Relaxed structures: P-3m1 MgAl2C2(0001) on Fd-3m ZnGa2O4(111)

6 cells of MgAl2C2(0001) on 2 of ZnGa2O4(111), with [1-100] along [1-10]; the film is strained by +0.9% and +0.9% in the plane and −0.3% along its normal. The learned potential PET-MAD placed the film on the substrate, for up to three pairs of terminations. DFT then relaxed up to 6 Å on each side of the interface, with the rest of the substrate held and the rest of the film rigid, and the same atoms of each slab alone.

The interface (48 Al, 48 C, 32 Ga, 24 Mg, 64 O and 16 Zn atoms), relaxed in r2SCAN+rVV10:
232
Lattice="-2.9424 5.0964 0 -8.8272 -5.0964 0 0 0 56" pbc="T T F"
Ga -5.886 3.393 7.289
Zn -5.973 -3.449 7.989
Zn -2.861 1.744 8.023
O -2.982 -0.127 8.133
O -4.54 2.577 8.142
O -7.248 2.604 8.15
O -7.443 -2.467 8.308
O -8.798 -0.116 8.309
O -10.18 -2.481 8.351
O -0.044 -0.025 8.441
O -5.845 0.022 8.457
Ga -8.789 -3.37 9.3
Ga -7.383 -0.867 9.281
Ga -10.254 -0.83 9.298
Ga -4.491 -0.826 9.485
Ga -5.906 1.618 9.485
Ga -4.317 4.302 9.514
O -2.935 -1.694 10.332
O -8.808 -1.688 10.438
O -7.503 -4.332 10.577
O -5.855 -1.556 10.614
O -7.217 0.804 10.616
O -4.504 0.796 10.592
O -1.366 0.766 10.617
O -2.961 3.531 10.618
Zn -5.932 -3.425 11.244
Zn -2.898 1.725 11.279
Ga -8.792 -5.076 11.82
Ga -5.921 -0.02 11.846
Zn -8.835 -1.703 12.367
Zn -2.934 -1.694 12.425
O -8.827 -3.553 13.096
O -10.433 -0.772 13.096
O -7.222 -0.772 13.096
O -4.548 -0.772 13.096
O -1.337 -0.772 13.096
O -5.885 1.544 13.096
O -5.885 -3.398 13.206
O -2.942 1.699 13.206
Ga -7.356 -4.247 14.242
Ga -5.885 -1.699 14.242
Ga -7.356 0.849 14.242
Ga -4.414 0.849 14.242
Ga -1.471 0.849 14.242
Ga -2.942 3.398 14.242
O -5.885 0 15.279
O 0 0 15.279
O -7.222 -2.626 15.389
O -4.548 -2.626 15.389
O -8.827 0.155 15.389
O -2.942 0.155 15.389
O -4.279 2.471 15.389
O -1.606 2.471 15.389
Zn -8.827 -1.699 16.044
Zn -2.942 -1.699 16.044
Ga -5.885 -3.398 16.645
Ga -2.942 1.699 16.645
Zn -5.885 0 17.245
Zn 0 0 17.245
O -7.222 -4.169 17.901
O -5.885 -1.854 17.901
O -7.49 0.927 17.901
O -4.279 0.927 17.901
O -1.605 0.927 17.901
O -2.942 3.243 17.901
O -8.827 -1.699 18.01
O -2.942 -1.699 18.01
Ga -7.356 -2.548 19.047
Ga -4.414 -2.548 19.047
Ga -8.827 0 19.047
Ga -2.942 0 19.047
Ga -4.414 2.548 19.047
Ga -1.471 2.548 19.047
O -5.885 -3.398 20.084
O -2.942 1.699 20.084
O -8.827 -3.243 20.194
O -10.164 -0.927 20.194
O -7.49 -0.927 20.194
O -4.279 -0.927 20.194
O -1.605 -0.927 20.194
O -5.885 1.854 20.194
Zn -5.888 -0.003 20.771
Zn -8.825 -5.094 20.924
Ga -2.905 -1.678 21.414
Ga -8.872 -1.724 21.459
Zn -8.854 1.68 22.009
Zn -2.92 1.707 22.037
O -7.228 2.614 22.581
O -7.51 -2.509 22.675
O -8.917 -0.152 22.682
O -2.905 -0.141 22.685
O -5.899 -0.006 22.738
O -4.487 2.677 22.696
O -10.168 -2.524 22.804
O -2.943 5.094 23.072
Ga -7.404 -0.854 23.708
Ga -4.386 -0.889 23.711
Ga -5.885 1.73 23.694
Ga -8.761 -3.355 24.003
Ga -10.305 -0.91 24.007
Ga -1.533 -0.835 23.997
O -8.763 -1.616 24.84
O -4.578 0.769 24.836
O -5.944 3.316 24.778
O -5.859 -1.553 24.855
O -7.253 0.769 24.855
O -7.572 -4.029 25.347
O -1.532 0.485 25.37
O -2.636 3.484 25.359
Zn -5.763 -3.328 25.669
Zn -3.082 1.635 25.65
Ga -5.903 -0.005 25.919
Al -7.962 -3.533 27.144
Al -10.843 -1.587 27.177
Al -1.781 -0.035 27.18
Al -7.976 -0.103 27.638
Al -4.756 -1.76 27.686
Al -4.877 1.8 27.699
C -5.89 -0.02 27.843
C -8.813 1.694 27.806
C -2.925 1.67 27.804
C -8.878 -1.789 27.908
C -11.752 -0.008 28.043
C -2.861 -1.639 28.06
Mg -9.797 -3.392 29.272
Mg -7.02 -1.97 29.409
Mg -10.004 -0.113 29.446
Mg -3.618 0.026 29.447
Mg -3.837 3.557 29.442
Mg -6.854 1.651 29.641
C -7.833 -3.423 31.048
C -4.879 -1.777 31.025
C -7.824 -0.037 31.015
C -4.894 1.642 31.027
C -1.96 -0.018 31.064
C -1.972 3.393 31.053
Al -8.834 -1.728 31.47
Al -5.848 -0.086 31.452
Al -0.01 0.003 31.504
Al -8.831 1.643 31.5
Al -2.929 1.692 31.486
Al -5.855 3.361 31.488
Al -7.836 -3.433 33.212
Al -4.894 -1.735 33.212
Al -7.836 -0.036 33.212
Al -1.951 -0.036 33.212
Al -4.894 1.663 33.212
Al -1.951 3.362 33.212
C -8.818 -1.735 33.672
C -5.875 -0.036 33.672
C -8.818 1.663 33.672
C -2.933 1.663 33.672
C -5.875 3.362 33.672
C -2.933 5.061 33.672
Mg -6.855 -1.735 35.226
Mg -9.798 -0.036 35.226
Mg -3.913 -0.036 35.226
Mg -6.855 1.663 35.226
Mg -0.971 1.663 35.226
Mg -3.913 3.362 35.226
C -7.836 -3.433 36.78
C -4.893 -1.734 36.78
C -7.836 -0.035 36.78
C -1.951 -0.035 36.78
C -4.893 1.664 36.78
C -1.951 3.362 36.78
Al -8.817 -1.734 37.24
Al -5.875 -0.035 37.24
Al -8.817 1.664 37.24
Al -2.932 1.664 37.24
Al -5.875 3.362 37.24
Al -2.932 5.061 37.24
Al -7.836 -3.433 38.956
Al -4.894 -1.735 38.956
Al -7.836 -0.036 38.956
Al -1.951 -0.036 38.956
Al -4.894 1.663 38.956
Al -1.951 3.362 38.956
C -8.818 -1.735 39.416
C -5.875 -0.036 39.416
C -8.818 1.663 39.416
C -2.933 1.663 39.416
C -5.875 3.362 39.416
C -2.933 5.061 39.416
Mg -6.855 -1.735 40.97
Mg -9.798 -0.036 40.97
Mg -3.913 -0.036 40.97
Mg -6.855 1.663 40.97
Mg -0.971 1.663 40.97
Mg -3.913 3.362 40.97
C -7.836 -3.433 42.524
C -4.893 -1.734 42.524
C -7.836 -0.035 42.524
C -1.951 -0.035 42.524
C -4.893 1.664 42.524
C -1.951 3.362 42.524
Al -8.817 -1.734 42.984
Al -5.875 -0.035 42.984
Al -8.817 1.664 42.984
Al -2.932 1.664 42.984
Al -5.875 3.362 42.984
Al -2.932 5.061 42.984
Al -7.837 -3.433 44.706
Al -4.895 -1.734 44.706
Al -7.837 -0.035 44.706
Al -1.952 -0.035 44.706
Al -4.895 1.664 44.706
Al -1.952 3.362 44.706
C -8.817 -1.734 45.164
C -5.875 -0.035 45.164
C -8.817 1.664 45.164
C -2.932 1.664 45.164
C -5.875 3.363 45.164
C -2.932 5.062 45.164
Mg -6.855 -1.733 46.717
Mg -9.798 -0.034 46.717
Mg -3.913 -0.034 46.717
Mg -6.855 1.665 46.717
Mg -0.97 1.665 46.717
Mg -3.913 3.364 46.717
C -7.837 -3.434 48.308
C -4.894 -1.735 48.308
C -7.837 -0.036 48.308
C -1.952 -0.036 48.308
C -4.894 1.662 48.308
C -1.952 3.361 48.308
Al -8.819 -1.734 48.728
Al -5.876 -0.036 48.728
Al -8.819 1.663 48.728
Al -2.934 1.663 48.728
Al -5.876 3.362 48.728
Al -2.934 5.061 48.728

The strained slab of P-3m1 MgAl2C2(0001) alone (48 Al, 48 C and 24 Mg atoms), relaxed in r2SCAN+rVV10:
120
Lattice="-2.9424 5.0964 0 -8.8272 -5.0964 0 0 0 34.56" pbc="T T F"
Al -7.835 -3.436 6.656
Al -4.892 -1.737 6.657
Al -7.835 -0.039 6.657
Al -1.95 -0.039 6.657
Al -4.892 1.66 6.657
Al -1.95 3.359 6.656
C -8.815 -1.737 7.071
C -5.873 -0.039 7.071
C -8.815 1.66 7.071
C -2.93 1.66 7.071
C -5.873 3.359 7.071
C -2.93 5.057 7.071
Mg -6.854 -1.738 8.652
Mg -9.796 -0.04 8.651
Mg -3.911 -0.04 8.652
Mg -6.854 1.659 8.652
Mg -0.969 1.659 8.651
Mg -3.911 3.358 8.651
C -7.835 -3.438 10.217
C -4.892 -1.74 10.217
C -7.834 -0.04 10.217
C -1.949 -0.04 10.217
C -4.892 1.658 10.217
C -1.949 3.357 10.217
Al -8.815 -1.739 10.672
Al -5.873 -0.041 10.672
Al -8.815 1.658 10.672
Al -2.93 1.658 10.672
Al -5.873 3.357 10.672
Al -2.93 5.056 10.672
Al -7.834 -3.439 12.396
Al -4.892 -1.74 12.396
Al -7.834 -0.041 12.396
Al -1.949 -0.041 12.396
Al -4.892 1.658 12.396
Al -1.949 3.356 12.396
C -8.815 -1.74 12.856
C -5.873 -0.041 12.856
C -8.815 1.658 12.856
C -2.931 1.658 12.856
C -5.873 3.357 12.856
C -2.931 5.055 12.856
Mg -6.853 -1.74 14.41
Mg -9.796 -0.041 14.41
Mg -3.911 -0.041 14.41
Mg -6.853 1.657 14.41
Mg -0.968 1.657 14.41
Mg -3.911 3.356 14.41
C -7.834 -3.438 15.964
C -4.891 -1.739 15.964
C -7.834 -0.041 15.964
C -1.949 -0.041 15.964
C -4.891 1.658 15.964
C -1.949 3.357 15.964
Al -8.815 -1.739 16.424
Al -5.873 -0.041 16.424
Al -8.815 1.658 16.424
Al -2.93 1.658 16.424
Al -5.873 3.357 16.424
Al -2.93 5.056 16.424
Al -7.834 -3.439 18.14
Al -4.892 -1.74 18.14
Al -7.834 -0.041 18.14
Al -1.949 -0.041 18.14
Al -4.892 1.658 18.14
Al -1.949 3.356 18.14
C -8.815 -1.74 18.6
C -5.873 -0.041 18.6
C -8.815 1.658 18.6
C -2.931 1.658 18.6
C -5.873 3.357 18.6
C -2.931 5.055 18.6
Mg -6.853 -1.74 20.154
Mg -9.796 -0.041 20.154
Mg -3.911 -0.041 20.154
Mg -6.853 1.657 20.154
Mg -0.968 1.657 20.154
Mg -3.911 3.356 20.154
C -7.834 -3.438 21.708
C -4.891 -1.739 21.708
C -7.834 -0.041 21.708
C -1.949 -0.041 21.708
C -4.891 1.658 21.708
C -1.949 3.357 21.708
Al -8.815 -1.739 22.168
Al -5.873 -0.041 22.168
Al -8.815 1.658 22.168
Al -2.93 1.658 22.168
Al -5.873 3.357 22.168
Al -2.93 5.056 22.168
Al -7.835 -3.438 23.89
Al -4.893 -1.739 23.89
Al -7.835 -0.041 23.89
Al -1.95 -0.041 23.89
Al -4.893 1.658 23.89
Al -1.95 3.357 23.89
C -8.815 -1.739 24.348
C -5.872 -0.04 24.348
C -8.815 1.659 24.348
C -2.93 1.659 24.348
C -5.872 3.357 24.348
C -2.93 5.056 24.348
Mg -6.853 -1.738 25.901
Mg -9.796 -0.039 25.901
Mg -3.911 -0.039 25.901
Mg -6.853 1.66 25.901
Mg -0.968 1.66 25.901
Mg -3.911 3.358 25.901
C -7.835 -3.439 27.492
C -4.892 -1.74 27.492
C -7.835 -0.042 27.492
C -1.95 -0.042 27.492
C -4.892 1.657 27.492
C -1.95 3.356 27.492
Al -8.817 -1.74 27.912
Al -5.874 -0.041 27.912
Al -8.817 1.658 27.912
Al -2.932 1.658 27.912
Al -5.874 3.357 27.912
Al -2.932 5.055 27.912
